Relaxed surfaces of OsSi (P213)

Miller indices refer to the conventional cell with roughly a = 4.7 Å. A slab's termination, or an adsorbate's site, needn't be the most stable one. Unless it was free, the lattice is the bulk crystal's, which may come from another functional.

A (210) slab (20 Os and 20 Si atoms), relaxed in r2SCAN:
40
Lattice="4.7578 0 0 0 10.6388 0 0 0 23.591" pbc="T T F"
Si 4.06 0.035 7.274
Os 2.982 5.442 7.42
Si 3.105 2.961 7.474
Si 0.699 4.525 7.468
Os 4.084 8.245 7.583
Si 1.662 7.501 7.693
Os 0.574 1.992 7.87
Os 1.704 9.983 7.868
Si 3.971 6.475 9.344
Os 2.989 1.434 9.432
Os 4.124 4.044 9.494
Si 3.161 9.217 9.594
Si 0.78 0.469 9.713
Os 0.693 8.285 9.942
Si 1.585 3.234 9.983
Os 1.782 5.619 9.995
Si 3.981 2.175 11.5
Os 3.045 7.734 11.502
Os 4.165 10.385 11.492
Si 3.186 4.934 11.764
Si 0.807 6.768 11.827
Os 1.786 1.318 12.099
Os 0.666 3.969 12.089
Si 1.602 9.528 12.091
Os 3.072 3.418 13.649
Os 4.161 6.084 13.596
Si 3.964 8.469 13.608
Si 3.159 0.595 13.878
Si 0.782 2.485 13.997
Os 1.745 7.659 14.097
Si 1.592 5.227 14.247
Os 0.61 10.269 14.159
Os 4.083 1.719 15.723
Os 2.953 9.711 15.721
Si 4.041 4.201 15.898
Os 1.705 3.458 16.008
Si 3.077 7.178 16.123
Si 0.726 8.742 16.117
Os 0.603 6.261 16.171
Si 1.681 1.029 16.317

A (201) slab (20 Os and 20 Si atoms), relaxed in r2SCAN:
40
Lattice="4.7578 0 0 0 10.6388 0 0 0 25.3828" pbc="T T F"
Si 4.054 1.178 7.559
Si 2.992 7.726 8.029
Os 1.61 0.765 8.239
Os 3.096 3.165 8.426
Si 0.727 2.95 8.805
Os 0.605 7.223 8.823
Os 4.064 9.799 8.903
Si 4.039 5.262 9.118
Si 1.624 9.44 9.584
Si 3.169 1.342 10.021
Os 1.825 4.984 10.268
Os 2.954 7.598 10.436
Os 0.627 0.747 10.875
Os 4.202 3.444 10.918
Si 0.729 7.023 11.133
Si 3.984 9.584 11.434
Si 1.65 3.14 11.813
Si 3.184 5.635 12.09
Os 3.011 1.288 12.448
Os 1.804 9.295 12.403
Os 0.632 5.095 12.935
Os 4.183 7.728 12.979
Si 0.805 0.748 13.293
Si 4.029 3.243 13.57
Si 1.606 7.438 13.949
Si 3.108 9.999 14.25
Os 1.823 2.939 14.464
Os 3.006 5.637 14.507
Os 0.575 9.424 14.947
Os 4.204 1.399 15.115
Si 0.79 5.042 15.362
Si 4.003 7.582 15.799
Si 1.66 1.121 16.265
Os 1.685 7.223 16.48
Si 3.106 3.433 16.578
Os 2.984 9.8 16.559
Os 0.718 3.218 16.956
Os 3.989 5.618 17.144
Si 0.613 9.296 17.353
Si 1.675 5.205 17.823
